Relaxed structures from a DFT study of O at the coincidence interface of Ru(0001) with two sheets of graphene

They can include metastable forms and reference structures, such as a clean host or a free molecule. Learned potentials proposed many of the starting structures, and made any amorphous part.

A periodic cell (ORu96), relaxed in r2SCAN+rVV10:
97
Lattice="10.7872 0 0 -5.3936 9.342 0 0 0 12.7525" pbc="T T T"
O 1.349 0.778 0.431
Ru 5.399 1.548 1.067
Ru 8.086 1.548 1.067
Ru -1.343 3.899 1.067
Ru 1.35 3.895 1.069
Ru 4.041 3.899 1.066
Ru 6.743 3.891 1.061
Ru -2.688 6.227 1.067
Ru -0.001 6.225 1.064
Ru 2.7 6.225 1.064
Ru 5.385 6.228 1.067
Ru -1.344 8.561 1.069
Ru 1.35 8.566 1.063
Ru 4.043 8.561 1.07
Ru -0.16 1.648 1.19
Ru 2.858 1.649 1.19
Ru -4.044 8.378 1.19
Ru 1.348 0.778 3.224
Ru 4.073 0.766 3.225
Ru 6.743 0.777 3.195
Ru 9.411 0.767 3.226
Ru -0.004 3.143 3.224
Ru 2.701 3.144 3.224
Ru 5.401 3.119 3.198
Ru 8.083 3.118 3.198
Ru -1.348 5.449 3.194
Ru 4.045 5.45 3.195
Ru 6.742 5.44 3.198
Ru 1.348 5.451 3.199
Ru -2.673 7.766 3.225
Ru 0.002 7.783 3.198
Ru 2.695 7.784 3.199
Ru 5.37 7.766 3.224
Ru -0.003 1.558 5.317
Ru 2.701 1.558 5.318
Ru 5.403 1.561 5.321
Ru 8.082 1.561 5.321
Ru -1.356 3.897 5.321
Ru 1.349 3.898 5.323
Ru 4.054 3.896 5.321
Ru 6.743 3.891 5.324
Ru -2.696 6.217 5.321
Ru 0.001 6.227 5.317
Ru 2.696 6.228 5.317
Ru 5.394 6.217 5.321
Ru -4.044 8.558 5.317
Ru -1.341 8.558 5.324
Ru 1.349 8.561 5.317
Ru 4.04 8.558 5.324
Ru 1.349 0.778 7.432
Ru 4.059 0.773 7.427
Ru 6.742 0.776 7.441
Ru 9.426 0.773 7.427
Ru -0.003 3.127 7.428
Ru 2.7 3.127 7.428
Ru 5.396 3.115 7.449
Ru 8.089 3.115 7.449
Ru -1.347 5.45 7.44
Ru 4.044 5.45 7.441
Ru 6.743 5.446 7.449
Ru 1.349 5.453 7.439
Ru -2.686 7.775 7.428
Ru 0.006 7.782 7.439
Ru 2.693 7.783 7.439
Ru 5.384 7.775 7.427
Ru -0.057 1.59 9.486
Ru 2.756 1.589 9.486
Ru -4.044 8.496 9.486
Ru 5.396 1.555 9.562
Ru 8.089 1.555 9.563
Ru -1.347 3.894 9.563
Ru 1.349 3.899 9.555
Ru 4.045 3.894 9.563
Ru 6.743 3.892 9.577
Ru -2.693 6.227 9.562
Ru 0.002 6.228 9.57
Ru 2.696 6.228 9.57
Ru 5.393 6.226 9.563
Ru -1.34 8.559 9.555
Ru 1.35 8.561 9.57
Ru 4.04 8.558 9.555
Ru 1.349 0.778 11.315
Ru 4.051 0.783 11.668
Ru 6.742 0.781 11.692
Ru 9.434 0.783 11.668
Ru -0.006 3.116 11.668
Ru 2.704 3.116 11.668
Ru 5.389 3.111 11.693
Ru 8.095 3.111 11.694
Ru -1.35 5.449 11.693
Ru 1.348 5.445 11.693
Ru 4.049 5.448 11.692
Ru 6.742 5.455 11.693
Ru -2.698 7.778 11.668
Ru -0.003 7.786 11.693
Ru 2.701 7.787 11.694
Ru 5.396 7.777 11.667

A periodic cell (ORu96), relaxed in r2SCAN+rVV10:
97
Lattice="10.7872 0 0 -5.3936 9.342 0 0 0 12.7525" pbc="T T T"
Ru -0.176 1.457 1.012
Ru 2.869 1.456 1.013
Ru -1.383 3.911 1.046
Ru 4.076 3.91 1.046
Ru 1.347 4.093 1.011
Ru -4.047 8.527 1.046
Ru 8.092 1.549 1.061
Ru 5.39 1.55 1.061
Ru 6.74 3.885 1.069
Ru -2.692 6.232 1.069
Ru 0.006 6.228 1.061
Ru 2.687 6.228 1.061
Ru 5.386 6.231 1.07
Ru -1.346 8.569 1.061
Ru 1.347 8.563 1.063
Ru 4.039 8.569 1.061
O 1.347 2.336 1.891
Ru 1.346 0.681 3.246
Ru 4.075 0.761 3.224
Ru 6.74 0.784 3.193
Ru 9.405 0.761 3.224
Ru 5.382 3.118 3.196
Ru 8.096 3.117 3.196
Ru -0.086 3.163 3.244
Ru 2.779 3.163 3.246
Ru -1.349 5.441 3.196
Ru 4.041 5.44 3.196
Ru 6.739 5.45 3.193
Ru 1.346 5.485 3.223
Ru -2.707 7.792 3.196
Ru -0.007 7.782 3.192
Ru 2.699 7.782 3.192
Ru 5.399 7.792 3.196
Ru -0.009 1.552 5.329
Ru 2.702 1.552 5.329
Ru 5.396 1.556 5.325
Ru 8.084 1.557 5.325
Ru -1.359 3.897 5.333
Ru 1.346 3.9 5.329
Ru 4.052 3.898 5.335
Ru 6.74 3.893 5.318
Ru -2.699 6.228 5.318
Ru -0.003 6.232 5.325
Ru 2.696 6.232 5.324
Ru 5.392 6.228 5.319
Ru -4.047 8.554 5.333
Ru -1.348 8.559 5.325
Ru 1.347 8.563 5.314
Ru 4.04 8.56 5.324
Ru 1.346 0.778 7.445
Ru 4.045 0.778 7.445
Ru 6.74 0.775 7.442
Ru 9.435 0.778 7.445
Ru -0.002 3.115 7.445
Ru 2.694 3.114 7.445
Ru 5.394 3.117 7.442
Ru 8.086 3.117 7.443
Ru -1.354 5.45 7.442
Ru 1.346 5.452 7.445
Ru 4.046 5.45 7.442
Ru 6.74 5.45 7.44
Ru -2.7 7.782 7.442
Ru 0 7.787 7.441
Ru 2.692 7.787 7.442
Ru 5.393 7.782 7.443
Ru -0.001 1.558 9.569
Ru 2.694 1.557 9.568
Ru 5.398 1.558 9.559
Ru 8.083 1.559 9.56
Ru -1.351 3.893 9.571
Ru 1.346 3.892 9.568
Ru 4.045 3.893 9.572
Ru 6.74 3.898 9.565
Ru -2.703 6.225 9.565
Ru -0.006 6.232 9.56
Ru 2.699 6.232 9.56
Ru 5.396 6.225 9.565
Ru -4.047 8.562 9.572
Ru -1.348 8.558 9.56
Ru 1.347 8.563 9.565
Ru 4.042 8.558 9.559
Ru 1.347 0.775 11.683
Ru 4.059 0.769 11.659
Ru 6.74 0.777 11.682
Ru 9.42 0.769 11.659
Ru -0.005 3.117 11.683
Ru 2.698 3.116 11.683
Ru 5.396 3.116 11.683
Ru 8.083 3.117 11.684
Ru -1.355 5.454 11.684
Ru 1.346 5.469 11.659
Ru 4.047 5.453 11.684
Ru 6.74 5.45 11.698
Ru -2.698 7.78 11.683
Ru -0.001 7.786 11.683
Ru 2.694 7.786 11.682
Ru 5.391 7.78 11.684

A periodic cell (ORu95), relaxed in r2SCAN+rVV10:
96
Lattice="10.7872 0 0 -5.3936 9.342 0 0 0 12.7525" pbc="T T T"
O 0.002 1.554 0.099
Ru 5.393 1.549 1.074
Ru 2.729 1.555 1.094
Ru 8.056 1.555 1.094
Ru -1.367 3.916 1.093
Ru 1.366 3.916 1.094
Ru 4.047 3.889 1.079
Ru 6.738 3.889 1.079
Ru -2.694 6.225 1.075
Ru -0.001 6.224 1.076
Ru 2.693 6.225 1.074
Ru 5.393 6.221 1.08
Ru -4.032 8.529 1.094
Ru 4.031 8.53 1.094
Ru -1.348 8.559 1.075
Ru 1.347 8.559 1.075
Ru 1.325 0.787 3.193
Ru 4.051 0.771 3.207
Ru 6.735 0.771 3.207
Ru 9.46 0.787 3.193
Ru 0 3.084 3.192
Ru 2.69 3.108 3.191
Ru 5.392 3.112 3.209
Ru 8.094 3.107 3.191
Ru 4.046 5.444 3.209
Ru 6.739 5.445 3.209
Ru -1.35 5.453 3.206
Ru 1.348 5.454 3.207
Ru -2.692 7.777 3.206
Ru -0.001 7.782 3.201
Ru 2.69 7.777 3.206
Ru 5.393 7.787 3.191
Ru 2.692 1.549 5.322
Ru 8.094 1.549 5.323
Ru -0.001 1.553 5.301
Ru 5.394 1.555 5.328
Ru -1.343 3.887 5.321
Ru 1.342 3.887 5.322
Ru 4.044 3.887 5.324
Ru 6.742 3.888 5.323
Ru -2.698 6.224 5.329
Ru -0.001 6.223 5.328
Ru 2.698 6.223 5.329
Ru 5.394 6.225 5.324
Ru -4.043 8.565 5.322
Ru -1.35 8.56 5.328
Ru 1.349 8.56 5.328
Ru 4.043 8.565 5.322
Ru 1.349 0.774 7.445
Ru 9.437 0.774 7.445
Ru 0 3.112 7.446
Ru 2.694 3.109 7.431
Ru 8.091 3.11 7.432
Ru 5.393 7.783 7.432
Ru 4.043 0.776 7.454
Ru 6.744 0.776 7.454
Ru 5.394 3.111 7.452
Ru -1.349 5.443 7.454
Ru 1.348 5.443 7.454
Ru 4.045 5.446 7.452
Ru 6.742 5.446 7.452
Ru -2.699 7.783 7.454
Ru -0.001 7.782 7.451
Ru 2.698 7.784 7.454
Ru 0 1.553 9.543
Ru 2.694 1.552 9.583
Ru 5.393 1.554 9.574
Ru 8.094 1.552 9.585
Ru -1.346 3.886 9.584
Ru 1.346 3.887 9.585
Ru 4.044 3.887 9.572
Ru 6.743 3.888 9.573
Ru -2.697 6.223 9.574
Ru 0 6.223 9.571
Ru 2.698 6.224 9.574
Ru 5.394 6.226 9.572
Ru -4.046 8.562 9.584
Ru -1.348 8.56 9.571
Ru 1.349 8.559 9.571
Ru 4.045 8.563 9.585
Ru 1.39 0.751 11.704
Ru 4.039 0.773 11.701
Ru 6.746 0.774 11.701
Ru 9.397 0.751 11.706
Ru 2.704 3.115 11.716
Ru 5.392 3.111 11.697
Ru 8.082 3.115 11.716
Ru 0 3.159 11.706
Ru -1.345 5.442 11.702
Ru 1.344 5.441 11.702
Ru 4.045 5.446 11.697
Ru 6.741 5.446 11.698
Ru -2.699 7.787 11.701
Ru -0.001 7.781 11.695
Ru 2.698 7.787 11.702
Ru 5.392 7.772 11.716

A periodic cell (C64ORu91), relaxed in r2SCAN+rVV10 with the first 45 atoms held:
156
Lattice="9.4387 2.3355 0 -6.7419 7.0064 0 -5.3935 1.557 21.6788" pbc="T T T"
C 0.652 2.34 15.32
C -6.762 7.011 15.32
C -4.403 7.597 15.32
C -5.752 7.985 15.275
C -1.706 1.754 15.358
C -3.054 2.145 15.386
C -0.696 2.728 15.373
C 3.01 2.925 15.358
C 1.661 3.314 15.373
C -3.391 3.509 15.397
C 5.372 3.507 15.397
C -4.739 3.899 15.386
C 4.023 3.898 15.386
C -5.076 5.262 15.358
C 3.686 5.261 15.397
C -6.424 5.65 15.373
C -4.065 6.236 15.373
C -8.11 7.398 15.373
C -3.393 8.57 15.373
C -1.033 4.089 15.487
C -2.381 4.481 15.474
C 1.326 4.673 15.488
C 2.339 5.649 15.474
C -2.72 5.847 15.488
C 2.005 7.013 15.487
C -2.046 8.182 15.487
C 0.319 8.764 15.488
C -1.033 9.153 15.474
C -0.021 5.062 15.56
C -0.358 6.428 15.624
C -1.71 6.819 15.56
C 0.657 7.403 15.56
Ru -3.054 1.765 18.671
Ru -7.096 4.091 18.667
Ru -4.411 4.089 18.671
Ru -1.71 4.089 18.667
Ru 1.001 4.087 18.668
Ru 3.694 4.088 18.671
Ru -8.449 6.44 18.668
Ru -5.756 6.429 18.675
Ru -3.065 6.421 18.668
Ru -0.358 6.428 18.653
Ru -7.097 8.766 18.675
Ru -4.402 8.759 18.675
Ru -1.707 8.768 18.667
Ru 5.03 4.881 1.147
Ru 3.683 7.215 1.149
Ru -0.365 0.209 1.156
Ru -1.713 2.546 1.152
Ru 0.984 2.545 1.152
Ru 3.683 2.549 1.155
Ru 6.378 2.546 1.151
Ru -3.059 4.878 1.154
Ru -0.363 4.881 1.161
Ru 2.334 4.882 1.159
Ru -4.408 7.216 1.153
Ru -1.711 7.218 1.151
Ru 0.985 7.215 1.161
Ru 0.98 0.992 3.28
Ru -3.062 3.326 3.28
Ru -0.369 3.327 3.284
Ru 2.332 3.33 3.28
Ru 5.028 3.331 3.282
Ru 7.722 3.327 3.28
Ru -4.408 5.662 3.276
Ru -1.714 5.663 3.281
Ru 0.983 5.663 3.278
Ru 3.682 5.662 3.283
Ru -3.063 8.003 3.277
Ru -0.366 8.002 3.286
Ru 2.331 8 3.282
Ru -1.72 2.549 5.416
Ru 0.982 2.554 5.388
Ru 3.677 2.559 5.415
Ru 6.369 2.561 5.416
Ru -3.066 4.885 5.412
Ru -0.375 4.883 5.411
Ru 2.336 4.886 5.411
Ru 5.029 4.891 5.415
Ru -7.114 7.227 5.412
Ru -4.413 7.226 5.4
Ru -1.723 7.227 5.386
Ru 0.978 7.234 5.409
Ru 3.679 7.226 5.386
Ru -1.715 0.992 7.546
Ru -3.056 3.337 7.545
Ru -0.374 3.318 7.54
Ru 2.328 3.33 7.537
Ru 5.01 3.339 7.548
Ru -4.409 5.676 7.518
Ru -1.728 5.676 7.531
Ru 0.978 5.673 7.515
Ru 3.685 5.683 7.536
Ru -5.765 8.002 7.513
Ru -3.073 8.019 7.523
Ru -0.39 8.017 7.53
Ru 2.335 8.014 7.524
Ru -4.405 7.238 9.547
Ru 0.969 7.364 9.544
Ru 0.96 2.517 9.589
Ru -1.719 2.582 9.63
Ru -0.481 4.836 9.551
Ru -5.71 4.909 9.582
Ru -3.061 4.898 9.604
Ru 2.417 4.851 9.563
Ru 5 4.9 9.591
Ru -7.106 7.198 9.633
Ru -1.747 7.263 9.572
Ru -0.358 9.558 9.607
Ru 3.659 2.58 9.66
O 0.95 5.7 10.482
C -1.707 1.528 11.837
C 5.372 3.264 11.849
C -5.433 6.374 11.847
C -4.395 7.351 11.767
C -7.098 8.141 11.843
C 0.659 2.149 11.915
C -2.017 2.904 11.909
C -3.391 3.281 11.859
C -3.72 4.645 11.903
C 5.009 4.649 11.851
C -5.114 5.009 11.923
C -6.794 6.76 11.932
C -4.742 8.74 11.857
C -2.382 9.291 11.903
C -0.024 9.854 11.883
C 3.011 2.712 11.967
C -3.04 6.958 12.035
C -2.702 5.602 12.148
C -2.025 7.915 12.09
C 3.671 5.035 12.212
C 0.327 3.479 12.338
C -1.016 3.867 12.286
C -6.105 4.057 12.303
C 2.668 4.064 12.3
C -7.786 5.793 12.318
C 0.311 8.512 12.276
C -1.368 5.218 12.447
C -0.697 7.545 12.427
C 1.334 4.429 12.589
C 2.007 6.786 12.575
C 0.995 5.803 12.74
C -0.368 6.194 12.665
Ru -4.406 2.538 20.71
Ru -1.711 2.544 20.707
Ru -5.756 4.874 20.709
Ru -3.057 4.875 20.707
Ru -0.36 4.876 20.699
Ru 2.338 4.875 20.704
Ru -9.798 7.212 20.706
Ru -7.104 7.21 20.708
Ru -4.405 7.208 20.702
Ru -1.708 7.208 20.702
Ru 0.986 7.21 20.7
Ru -5.752 9.547 20.707
Ru -3.055 9.545 20.709

A periodic cell (C64ORu91), relaxed in r2SCAN+rVV10 with the first 45 atoms held:
156
Lattice="9.4387 2.3355 0 -6.7419 7.0064 0 -5.3935 1.557 21.6788" pbc="T T T"
C 0.652 2.34 15.32
C -6.762 7.011 15.32
C -4.403 7.597 15.32
C -5.752 7.985 15.275
C -1.706 1.754 15.358
C -3.054 2.145 15.386
C -0.696 2.728 15.373
C 3.01 2.925 15.358
C 1.661 3.314 15.373
C -3.391 3.509 15.397
C 5.372 3.507 15.397
C -4.739 3.899 15.386
C 4.023 3.898 15.386
C -5.076 5.262 15.358
C 3.686 5.261 15.397
C -6.424 5.65 15.373
C -4.065 6.236 15.373
C -8.11 7.398 15.373
C -3.393 8.57 15.373
C -1.033 4.089 15.487
C -2.381 4.481 15.474
C 1.326 4.673 15.488
C 2.339 5.649 15.474
C -2.72 5.847 15.488
C 2.005 7.013 15.487
C -2.046 8.182 15.487
C 0.319 8.764 15.488
C -1.033 9.153 15.474
C -0.021 5.062 15.56
C -0.358 6.428 15.624
C -1.71 6.819 15.56
C 0.657 7.403 15.56
Ru -3.054 1.765 18.671
Ru -7.096 4.091 18.667
Ru -4.411 4.089 18.671
Ru -1.71 4.089 18.667
Ru 1.001 4.087 18.668
Ru 3.694 4.088 18.671
Ru -8.449 6.44 18.668
Ru -5.756 6.429 18.675
Ru -3.065 6.421 18.668
Ru -0.358 6.428 18.653
Ru -7.097 8.766 18.675
Ru -4.402 8.759 18.675
Ru -1.707 8.768 18.667
Ru -0.358 0.201 1.159
Ru -1.709 2.538 1.161
Ru 0.99 2.538 1.159
Ru 3.688 2.54 1.161
Ru 6.382 2.536 1.161
Ru -3.053 4.872 1.161
Ru -0.359 4.874 1.163
Ru 2.338 4.875 1.161
Ru 5.035 4.873 1.155
Ru -4.402 7.208 1.159
Ru -1.705 7.209 1.163
Ru 0.99 7.207 1.163
Ru 3.689 7.206 1.161
Ru 0.991 0.98 3.287
Ru -3.056 3.318 3.292
Ru -0.36 3.318 3.29
Ru 2.34 3.321 3.286
Ru 5.039 3.316 3.293
Ru 7.728 3.314 3.287
Ru -4.398 5.648 3.287
Ru 3.687 5.648 3.292
Ru -1.701 5.653 3.295
Ru 0.987 5.654 3.295
Ru -3.052 7.988 3.29
Ru -0.358 7.982 3.295
Ru 2.339 7.984 3.289
Ru -1.718 2.533 5.411
Ru 1.001 2.539 5.398
Ru 3.689 2.549 5.411
Ru 6.381 2.534 5.433
Ru -3.051 4.871 5.432
Ru -0.357 4.872 5.434
Ru 2.338 4.876 5.433
Ru 5.036 4.872 5.422
Ru -7.107 7.216 5.398
Ru -4.406 7.197 5.399
Ru -1.707 7.208 5.434
Ru 0.99 7.209 5.434
Ru 3.696 7.2 5.411
Ru -1.713 0.975 7.544
Ru -3.044 3.317 7.549
Ru -0.36 3.289 7.518
Ru 2.339 3.323 7.545
Ru 5.033 3.305 7.549
Ru -4.396 5.646 7.544
Ru 3.68 5.658 7.55
Ru -5.752 7.986 7.511
Ru -3.075 8.002 7.518
Ru 2.363 7.996 7.518
Ru -1.701 5.649 7.584
Ru 0.99 5.656 7.585
Ru -0.362 7.982 7.584
Ru -1.723 2.531 9.619
Ru 0.98 2.536 9.577
Ru 3.692 2.554 9.62
Ru -0.354 4.681 9.628
Ru -5.738 4.86 9.619
Ru -3.074 4.859 9.621
Ru 2.36 4.86 9.622
Ru 5.036 4.872 9.559
Ru -7.094 7.197 9.577
Ru -4.396 7.216 9.577
Ru -1.871 7.299 9.629
Ru 1.152 7.305 9.628
Ru -0.358 9.567 9.621
O -0.358 6.427 10.409
C 0.656 2.374 11.841
C -4.404 2.535 11.795
C -5.416 6.618 11.821
C -6.794 6.997 11.841
C -4.377 7.576 11.84
C -7.103 8.377 11.821
C -4.737 8.958 11.82
C -1.711 1.763 11.871
C 3.02 2.924 11.87
C -3.379 3.52 11.918
C 5.376 3.49 11.915
C -5.082 5.253 11.872
C 3.669 5.266 11.917
C -2.024 3.134 12.002
C -6.113 4.296 12.001
C 2.649 4.31 11.964
C -3.697 4.881 11.966
C -9.467 7.756 11.963
C -2.378 9.516 11.997
C 0.318 3.724 12.206
C -7.795 6.029 12.204
C -3.037 7.193 12.203
C -1.025 4.106 12.313
C 1.323 4.693 12.322
C -2.702 5.838 12.321
C 1.985 7.011 12.312
C -2.035 8.165 12.309
C 0.303 8.751 12.32
C -1.376 5.446 12.586
C 1 6.037 12.587
C -0.699 7.799 12.585
C -0.359 6.427 12.714
Ru -4.403 2.536 20.712
Ru -1.707 2.539 20.712
Ru -5.754 4.87 20.712
Ru -3.055 4.871 20.708
Ru -0.358 4.873 20.705
Ru 2.339 4.871 20.708
Ru -9.797 7.207 20.708
Ru -7.101 7.208 20.707
Ru -4.403 7.205 20.707
Ru -1.705 7.205 20.705
Ru 0.988 7.207 20.705
Ru -5.75 9.543 20.706
Ru -3.052 9.541 20.712

A periodic cell (C64ORu90), relaxed in r2SCAN+rVV10 with the first 45 atoms held:
155
Lattice="9.4387 2.3355 0 -6.7419 7.0064 0 -5.3935 1.557 21.6788" pbc="T T T"
C 0.652 2.34 15.32
C -6.762 7.011 15.32
C -4.403 7.597 15.32
C -5.752 7.985 15.275
C -1.706 1.754 15.358
C -3.054 2.145 15.386
C -0.696 2.728 15.373
C 3.01 2.925 15.358
C 1.661 3.314 15.373
C -3.391 3.509 15.397
C 5.372 3.507 15.397
C -4.739 3.899 15.386
C 4.023 3.898 15.386
C -5.076 5.262 15.358
C 3.686 5.261 15.397
C -6.424 5.65 15.373
C -4.065 6.236 15.373
C -8.11 7.398 15.373
C -3.393 8.57 15.373
C -1.033 4.089 15.487
C -2.381 4.481 15.474
C 1.326 4.673 15.488
C 2.339 5.649 15.474
C -2.72 5.847 15.488
C 2.005 7.013 15.487
C -2.046 8.182 15.487
C 0.319 8.764 15.488
C -1.033 9.153 15.474
C -0.021 5.062 15.56
C -0.358 6.428 15.624
C -1.71 6.819 15.56
C 0.657 7.403 15.56
Ru -3.054 1.765 18.671
Ru -7.096 4.091 18.667
Ru -4.411 4.089 18.671
Ru -1.71 4.089 18.667
Ru 1.001 4.087 18.668
Ru 3.694 4.088 18.671
Ru -8.449 6.44 18.668
Ru -5.756 6.429 18.675
Ru -3.065 6.421 18.668
Ru -0.358 6.428 18.653
Ru -7.097 8.766 18.675
Ru -4.402 8.759 18.675
Ru -1.707 8.768 18.667
Ru -0.353 0.2 1.167
Ru -1.705 2.537 1.166
Ru 0.994 2.538 1.166
Ru 3.691 2.536 1.169
Ru 6.387 2.535 1.167
Ru -3.05 4.87 1.166
Ru -0.355 4.872 1.181
Ru 2.343 4.872 1.162
Ru 5.041 4.872 1.161
Ru -4.397 7.208 1.169
Ru -1.7 7.208 1.167
Ru 0.993 7.205 1.166
Ru 3.695 7.205 1.169
Ru 1.001 0.978 3.299
Ru -3.048 3.316 3.309
Ru -0.35 3.317 3.297
Ru 2.345 3.315 3.31
Ru 5.041 3.315 3.298
Ru 7.737 3.313 3.295
Ru -4.391 5.647 3.298
Ru -1.699 5.649 3.309
Ru 0.996 5.645 3.298
Ru 3.697 5.647 3.299
Ru -3.045 7.986 3.305
Ru -0.352 7.981 3.308
Ru 2.348 7.982 3.295
Ru -1.698 2.539 5.425
Ru 0.997 2.539 5.429
Ru 3.692 2.538 5.44
Ru 6.389 2.536 5.426
Ru 2.35 4.87 5.429
Ru 5.044 4.866 5.433
Ru -7.093 7.204 5.42
Ru -4.391 7.203 5.423
Ru -1.697 7.193 5.449
Ru 1 7.206 5.42
Ru 3.707 7.205 5.435
Ru -3.035 4.877 5.45
Ru -0.353 4.873 5.464
Ru -1.701 0.963 7.539
Ru -0.34 3.326 7.547
Ru 1.001 5.63 7.548
Ru -5.752 7.977 7.527
Ru 2.366 7.969 7.54
Ru -3.03 3.296 7.556
Ru 2.331 3.317 7.571
Ru 5.033 3.304 7.559
Ru -4.393 5.658 7.567
Ru 3.704 5.664 7.557
Ru -3.055 8.006 7.568
Ru -0.328 7.985 7.557
Ru -1.624 5.604 7.692
Ru -1.713 2.476 9.594
Ru 0.965 2.537 9.609
Ru -3.108 4.819 9.62
Ru 2.338 4.872 9.602
Ru 5.036 4.891 9.585
Ru -7.098 7.165 9.56
Ru 1.033 7.181 9.586
Ru -4.44 7.278 9.602
Ru -1.689 7.313 9.584
Ru -0.347 9.552 9.608
Ru 3.7 2.546 9.666
Ru -5.728 4.883 9.661
O -1.21 5.424 9.753
C -0.501 1.506 11.819
C 1.86 2.071 11.839
C -4.53 2.665 11.821
C 2.876 3.042 11.843
C 3.537 5.386 11.842
C -5.546 6.74 11.839
C -6.92 7.129 11.783
C -2.86 0.889 11.899
C -1.844 1.905 11.88
C 0.514 2.492 11.885
C 5.235 3.622 11.862
C -6.243 4.419 11.89
C 2.512 4.426 11.863
C -5.205 5.376 11.907
C -4.517 7.696 11.889
C -2.522 9.637 11.926
C -2.165 3.257 12.149
C -3.51 3.643 12.062
C -3.843 4.995 12.116
C -7.934 6.159 12.057
C 1.832 7.137 12.074
C 0.177 3.84 12.208
C 1.173 4.807 12.172
C -2.185 8.284 12.247
C 0.163 8.878 12.157
C 0.839 6.163 12.304
C -3.187 7.315 12.253
C -1.161 4.215 12.371
C -2.85 5.964 12.391
C -0.839 7.912 12.389
C -1.507 5.572 12.518
C -0.498 6.551 12.499
Ru -4.401 2.535 20.718
Ru -1.706 2.538 20.714
Ru -5.752 4.872 20.712
Ru -3.053 4.869 20.713
Ru -0.356 4.872 20.707
Ru 2.341 4.87 20.713
Ru -9.796 7.207 20.712
Ru -7.099 7.205 20.713
Ru -4.403 7.202 20.71
Ru -1.703 7.205 20.708
Ru 0.99 7.207 20.709
Ru -5.749 9.543 20.714
Ru -3.049 9.541 20.715

A periodic cell (C64ORu91), relaxed in r2SCAN+rVV10 with the first 45 atoms held:
156
Lattice="9.4387 2.3355 0 -6.7419 7.0064 0 -5.3935 1.557 21.6788" pbc="T T T"
C 0.652 2.34 15.32
C -6.762 7.011 15.32
C -4.403 7.597 15.32
C -5.752 7.985 15.275
C -1.706 1.754 15.358
C -3.054 2.145 15.386
C -0.696 2.728 15.373
C 3.01 2.925 15.358
C 1.661 3.314 15.373
C -3.391 3.509 15.397
C 5.372 3.507 15.397
C -4.739 3.899 15.386
C 4.023 3.898 15.386
C -5.076 5.262 15.358
C 3.686 5.261 15.397
C -6.424 5.65 15.373
C -4.065 6.236 15.373
C -8.11 7.398 15.373
C -3.393 8.57 15.373
C -1.033 4.089 15.487
C -2.381 4.481 15.474
C 1.326 4.673 15.488
C 2.339 5.649 15.474
C -2.72 5.847 15.488
C 2.005 7.013 15.487
C -2.046 8.182 15.487
C 0.319 8.764 15.488
C -1.033 9.153 15.474
C -0.021 5.062 15.56
C -0.358 6.428 15.624
C -1.71 6.819 15.56
C 0.657 7.403 15.56
Ru -3.054 1.765 18.671
Ru -7.096 4.091 18.667
Ru -4.411 4.089 18.671
Ru -1.71 4.089 18.667
Ru 1.001 4.087 18.668
Ru 3.694 4.088 18.671
Ru -8.449 6.44 18.668
Ru -5.756 6.429 18.675
Ru -3.065 6.421 18.668
Ru -0.358 6.428 18.653
Ru -7.097 8.766 18.675
Ru -4.402 8.759 18.675
Ru -1.707 8.768 18.667
Ru -0.349 0.199 1.154
Ru -1.699 2.537 1.156
Ru 0.999 2.538 1.16
Ru 3.699 2.537 1.154
Ru 6.393 2.536 1.157
Ru -3.044 4.87 1.157
Ru -0.349 4.87 1.158
Ru 2.351 4.871 1.155
Ru 5.049 4.871 1.153
Ru -4.392 7.207 1.158
Ru -1.696 7.204 1.158
Ru 1.002 7.205 1.153
Ru 3.699 7.205 1.153
Ru 1.008 0.983 3.28
Ru -3.033 3.315 3.29
Ru -0.346 3.316 3.288
Ru 2.355 3.311 3.284
Ru 5.051 3.316 3.286
Ru 7.746 3.315 3.283
Ru -4.383 5.649 3.282
Ru -1.69 5.643 3.289
Ru 1.008 5.645 3.282
Ru 3.709 5.645 3.28
Ru -3.035 7.985 3.286
Ru -0.345 7.982 3.278
Ru 2.356 7.983 3.279
Ru -1.684 2.533 5.424
Ru 1.012 2.539 5.422
Ru 3.709 2.534 5.414
Ru 6.395 2.529 5.405
Ru -3.032 4.867 5.425
Ru -0.335 4.87 5.425
Ru 2.373 4.86 5.402
Ru 5.063 4.867 5.425
Ru -7.069 7.206 5.388
Ru -4.378 7.214 5.399
Ru -1.685 7.201 5.423
Ru 1.005 7.213 5.388
Ru 3.706 7.193 5.391
Ru -1.684 0.951 7.508
Ru 2.357 3.317 7.539
Ru 5.073 3.309 7.541
Ru 3.725 5.644 7.535
Ru -4.396 5.658 7.505
Ru 1.049 5.659 7.505
Ru -5.724 7.992 7.522
Ru -3.028 7.973 7.538
Ru -0.337 7.975 7.536
Ru 2.366 7.98 7.501
Ru -3.019 3.31 7.572
Ru -0.334 3.317 7.569
Ru -1.683 5.645 7.577
Ru -7.076 7.201 9.542
Ru -1.669 2.344 9.623
Ru 1.044 2.518 9.607
Ru 3.723 2.522 9.554
Ru 2.381 4.841 9.612
Ru -5.715 4.869 9.583
Ru 5.052 4.855 9.607
Ru -3.191 4.972 9.621
Ru -0.157 4.973 9.602
Ru -4.384 7.226 9.576
Ru -1.678 7.22 9.605
Ru 1.036 7.193 9.572
Ru -0.34 9.53 9.621
O -1.667 4.109 10.377
C 3.842 2.529 11.792
C -5.567 5.245 11.848
C 3.165 5.259 11.843
C -5.92 6.624 11.803
C 2.831 6.626 11.816
C -7.276 7.041 11.779
C 1.141 8.374 11.806
C 1.463 1.972 11.908
C 2.481 2.932 11.867
C 6.22 3.134 11.926
C 4.865 3.52 11.855
C 2.133 4.303 11.942
C 4.551 4.886 11.899
C 1.452 7.001 11.857
C -4.902 7.59 11.864
C -0.212 8.763 11.87
C -1.223 7.763 12.049
C -2.559 8.162 12.012
C -3.565 7.19 12.101
C -7.615 8.4 12.107
C -2.214 1.779 12.204
C 0.134 2.362 12.227
C -4.222 4.862 12.188
C 0.457 6.036 12.232
C -3.889 3.505 12.268
C 0.795 4.681 12.288
C -3.225 5.838 12.354
C -0.884 6.423 12.373
C -2.564 3.11 12.519
C -0.191 3.702 12.517
C -1.886 5.461 12.598
C -1.546 4.087 12.663
Ru -4.398 2.536 20.713
Ru -1.702 2.538 20.711
Ru -5.749 4.869 20.707
Ru -3.051 4.869 20.709
Ru -0.353 4.872 20.703
Ru 2.344 4.871 20.707
Ru -9.792 7.208 20.708
Ru -7.097 7.205 20.705
Ru -4.397 7.203 20.707
Ru -1.7 7.204 20.7
Ru 0.994 7.206 20.699
Ru -5.746 9.543 20.706
Ru -3.047 9.54 20.706
